Relaxed structures: P-3m1 Ni2In3(0001) on Pm-3m Sr3SnO(100)

5 cells of Ni2In3(0001) on 3 of Sr3SnO(100), with [1-100] along [011]; the film is strained by −0.5% and −4.3% in the plane and +1.9% along its normal. The learned potential PET-MAD placed the film on the substrate, for up to three pairs of terminations. DFT then relaxed up to 6 Å on each side of the interface, with the rest of the substrate held and the rest of the film rigid, and the same atoms of each slab alone.

The interface (45 In, 30 Ni, 9 O, 9 Sn and 27 Sr atoms), relaxed in r2SCAN+rVV10:
120
Lattice="5.1311 5.1311 0 -10.2621 5.1311 0 0 0 44.8" pbc="T T F"
Sr -2.57 2.565 7.288
Sr 2.561 2.565 7.288
Sr -2.57 7.697 7.288
Sn -5.136 5.132 7.647
Sn -0.005 5.132 7.647
Sn 5.126 5.132 7.647
Sr -5.134 2.568 10.031
O -2.569 2.564 9.995
Sr -0.003 2.568 10.031
O 2.562 2.564 9.995
Sr -7.699 5.132 10.029
Sr -2.568 5.132 10.029
Sr 2.563 5.132 10.029
Sr -5.134 7.699 10.031
O -2.569 7.695 9.995
Sn 0 0 12.63
Sr -2.566 2.566 12.63
Sr 2.566 2.566 12.63
Sn -5.131 5.131 12.63
Sn 0 5.131 12.63
Sr -2.566 7.697 12.63
Sr -5.131 2.566 15.195
O -2.566 2.566 15.195
Sr 0 2.566 15.195
O 2.566 2.566 15.195
Sr -7.697 5.131 15.195
Sr -2.566 5.131 15.195
Sr 2.565 5.131 15.195
Sr -5.131 7.697 15.195
O -2.566 7.697 15.195
Sr -2.572 2.55 17.729
Sn 0.012 5.112 17.745
Sr -2.57 7.687 17.739
Sn -10.246 5.133 17.842
Sn -5.139 5.134 17.759
Sr -7.668 7.707 17.807
O -2.572 2.55 20.064
O -2.568 7.68 20.087
O -7.66 7.685 20.285
Sr -0.016 2.627 20.353
Sr -7.627 5.112 20.373
Sr -2.536 5.081 20.354
Sr 2.52 5.183 20.408
Sr -5.051 7.632 20.413
Sr -0.018 7.674 20.356
In -4.654 4.655 22.897
In -0.246 5.38 22.879
In -7.48 7.679 23.025
In -1.282 1.442 23.115
In -3.348 8.661 23.139
Ni 2.13 4.847 24.14
Ni -9.134 5.938 24.117
Ni -5.154 7.01 24.127
Ni -1.998 3.83 24.214
Ni -1.018 7.974 24.206
In -3.777 2.121 24.713
In -2.738 6.199 24.74
In 0.367 3.162 24.92
In -6.811 5.222 24.963
In -5.775 9.351 24.968
Ni -4.428 4.492 25.68
Ni -0.353 5.556 25.675
Ni -1.396 1.459 25.772
Ni -7.516 7.604 25.781
Ni -3.408 8.598 25.789
In -2.085 3.827 26.815
In 2.025 4.873 26.811
In -9.238 5.882 26.823
In -5.11 6.883 26.813
In -1.021 7.893 26.813
In -1.35 1.463 28.414
In -4.428 4.542 28.414
In -0.323 5.568 28.414
In -7.507 7.621 28.414
In -3.402 8.647 28.414
Ni -2.037 3.853 29.539
Ni 2.068 4.879 29.539
Ni -9.22 5.905 29.539
Ni -5.115 6.932 29.539
Ni -1.01 7.958 29.539
In -3.761 2.129 30.308
In 0.344 3.155 30.308
In -6.839 5.207 30.308
In -2.735 6.234 30.308
In -5.813 9.312 30.308
Ni -1.379 1.432 31.079
Ni -4.458 4.511 31.079
Ni -0.353 5.537 31.079
Ni -7.537 7.589 31.079
Ni -3.432 8.615 31.079
In -2.068 3.824 32.203
In 2.037 4.85 32.203
In -9.252 5.876 32.203
In -5.147 6.902 32.203
In -1.042 7.928 32.203
In -1.346 1.464 33.778
In -4.425 4.543 33.778
In -0.32 5.569 33.778
In -7.503 7.622 33.778
In -3.398 8.648 33.778
Ni -2.037 3.848 34.827
Ni 2.068 4.875 34.827
Ni -9.22 5.901 34.827
Ni -5.116 6.927 34.827
Ni -1.011 7.953 34.827
In -3.763 2.122 35.701
In 0.342 3.148 35.701
In -6.842 5.201 35.701
In -2.737 6.227 35.701
In -5.816 9.306 35.701
Ni -1.385 1.422 36.458
Ni -4.463 4.5 36.458
Ni -0.358 5.526 36.458
Ni -7.542 7.579 36.458
Ni -3.437 8.605 36.458
In -2.062 3.821 37.56
In 2.043 4.847 37.56
In -9.245 5.873 37.56
In -5.141 6.9 37.56
In -1.036 7.926 37.56

The strained slab of P-3m1 Ni2In3(0001) alone (45 In and 30 Ni atoms), relaxed in r2SCAN+rVV10:
75
Lattice="5.1311 5.1311 0 -10.2621 5.1311 0 0 0 28" pbc="T T F"
In -1.322 1.454 6.738
In -4.401 4.531 6.737
In -0.295 5.558 6.737
In -7.48 7.611 6.738
In -3.376 8.637 6.737
Ni -2.003 3.849 7.821
Ni 2.101 4.876 7.82
Ni -9.187 5.902 7.821
Ni -5.082 6.928 7.821
Ni -0.977 7.954 7.821
In -3.731 2.124 8.586
In 0.374 3.15 8.588
In -6.81 5.202 8.585
In -2.706 6.229 8.585
In -5.784 9.307 8.586
Ni -1.352 1.426 9.457
Ni -4.43 4.505 9.457
Ni -0.326 5.531 9.457
Ni -7.509 7.583 9.457
Ni -3.404 8.609 9.457
In -2.041 3.807 10.508
In 2.064 4.833 10.508
In -9.224 5.859 10.508
In -5.12 6.885 10.508
In -1.015 7.911 10.508
In -1.324 1.454 12.108
In -4.403 4.533 12.108
In -0.298 5.559 12.108
In -7.482 7.612 12.108
In -3.377 8.638 12.108
Ni -2.011 3.844 13.233
Ni 2.094 4.87 13.233
Ni -9.195 5.896 13.233
Ni -5.09 6.922 13.233
Ni -0.985 7.949 13.233
In -3.736 2.12 14.002
In 0.369 3.146 14.002
In -6.814 5.198 14.002
In -2.709 6.224 14.002
In -5.788 9.303 14.002
Ni -1.354 1.423 14.773
Ni -4.433 4.501 14.773
Ni -0.328 5.528 14.773
Ni -7.511 7.58 14.773
Ni -3.406 8.606 14.773
In -2.043 3.814 15.897
In 2.062 4.841 15.897
In -9.226 5.867 15.897
In -5.122 6.893 15.897
In -1.017 7.919 15.897
In -1.321 1.455 17.471
In -4.399 4.534 17.471
In -0.295 5.56 17.471
In -7.478 7.613 17.471
In -3.373 8.639 17.471
Ni -2.012 3.839 18.521
Ni 2.093 4.865 18.521
Ni -9.195 5.892 18.521
Ni -5.09 6.918 18.521
Ni -0.985 7.944 18.521
In -3.738 2.113 19.395
In 0.367 3.139 19.395
In -6.817 5.192 19.395
In -2.712 6.218 19.395
In -5.79 9.296 19.395
Ni -1.359 1.412 20.151
Ni -4.438 4.491 20.151
Ni -0.333 5.517 20.151
Ni -7.517 7.57 20.151
Ni -3.412 8.596 20.151
In -2.037 3.812 21.253
In 2.068 4.838 21.253
In -9.22 5.864 21.253
In -5.115 6.891 21.253
In -1.011 7.917 21.253

The interface (45 In, 30 Ni, 9 O, 9 Sn and 27 Sr atoms), relaxed in r2SCAN+rVV10:
120
Lattice="5.1311 5.1311 0 -10.2621 5.1311 0 0 0 43.2" pbc="T T F"
Sr -0.008 2.56 6.814
Sr -7.704 5.125 6.805
Sr -2.573 5.125 6.805
Sr 2.558 5.125 6.805
Sr -5.14 7.691 6.814
Sr -0.008 7.691 6.814
O -2.569 2.559 6.98
O -7.7 7.69 6.98
O -2.569 7.69 6.98
Sn -5.133 5.131 9.307
Sn -0.002 5.131 9.307
Sn 5.129 5.131 9.307
Sr -2.569 2.562 9.411
Sr 2.563 2.562 9.411
Sr -2.569 7.693 9.411
Sr -5.131 2.566 11.986
O -2.566 2.566 11.986
Sr 0 2.566 11.986
O 2.566 2.566 11.986
Sr -7.697 5.131 11.986
Sr -2.566 5.131 11.986
Sr 2.565 5.131 11.986
Sr -5.131 7.697 11.986
O -2.566 7.697 11.986
Sn 0 0 14.552
Sr -2.566 2.566 14.552
Sr 2.566 2.566 14.552
Sn -5.131 5.131 14.552
Sn 0 5.131 14.552
Sr -2.566 7.697 14.552
Sr -0.01 2.609 17.02
Sr 2.613 5.117 17.02
O -2.577 2.557 17.083
Sr -7.741 5.129 17.101
Sr -2.611 5.133 17.142
Sr -5.129 7.642 17.145
O -7.702 7.681 17.084
O -2.563 7.699 17.107
Sr 0.002 7.656 17.098
Sn -0.035 5.154 19.416
Sn -5.11 10.22 19.427
Sr -2.47 2.419 19.691
Sr 2.42 2.657 19.697
Sn -5.155 5.09 19.825
Sr -2.398 7.855 19.753
In -0.449 3.557 21.938
In 3.542 4.689 21.937
In -8.098 5.436 21.875
In 0.314 7.293 21.876
In -3.806 6.454 22.056
Ni -5.59 4.673 22.707
Ni -2.345 1.844 23.011
Ni 1.841 2.792 22.998
Ni -1.371 5.803 23.19
Ni -4.463 8.895 23.198
In -6.165 7.109 23.749
In -3.164 4.108 23.753
In -2.087 8.184 23.782
In 0.014 1.112 23.863
In 1.098 5.149 23.873
Ni -0.729 3.477 24.627
Ni 3.466 4.427 24.624
Ni -7.895 5.439 24.625
Ni 0.292 7.507 24.625
Ni -3.815 6.467 24.7
In -2.416 1.725 25.715
In 1.718 2.723 25.708
In -5.522 4.747 25.689
In -1.421 5.791 25.764
In -4.477 8.852 25.766
In -4.786 2.414 27.32
In -0.681 3.44 27.32
In 3.424 4.466 27.32
In -7.864 5.492 27.32
In -3.76 6.519 27.32
Ni -2.394 1.725 28.445
Ni 1.711 2.751 28.445
Ni -5.473 4.803 28.445
Ni -1.368 5.83 28.445
Ni -4.446 8.908 28.445
In -0.013 1.027 29.213
In -3.092 4.106 29.213
In 1.013 5.132 29.213
In -6.171 7.184 29.213
In -2.066 8.21 29.213
Ni -0.711 3.409 29.985
Ni 3.394 4.435 29.985
Ni -7.894 5.461 29.985
Ni -3.789 6.487 29.985
Ni 0.316 7.513 29.985
In -2.426 1.695 31.109
In 1.679 2.722 31.109
In -5.504 4.774 31.109
In -1.4 5.8 31.109
In -4.478 8.879 31.109
In -4.782 2.415 32.683
In -0.677 3.441 32.683
In 3.428 4.467 32.683
In -7.861 5.494 32.683
In -3.756 6.52 32.683
Ni -2.394 1.72 33.732
Ni 1.71 2.746 33.732
Ni -5.473 4.799 33.732
Ni -1.368 5.825 33.732
Ni -4.447 8.904 33.732
In -0.016 1.02 34.606
In -3.095 4.099 34.606
In 1.01 5.125 34.606
In -6.173 7.177 34.606
In -2.068 8.204 34.606
Ni -0.716 3.398 35.363
Ni 3.389 4.424 35.363
Ni -7.899 5.451 35.363
Ni -3.794 6.477 35.363
Ni 0.31 7.503 35.363
In -2.42 1.693 36.465
In 1.685 2.719 36.465
In -5.498 4.771 36.465
In -1.393 5.798 36.465
In -4.472 8.876 36.465
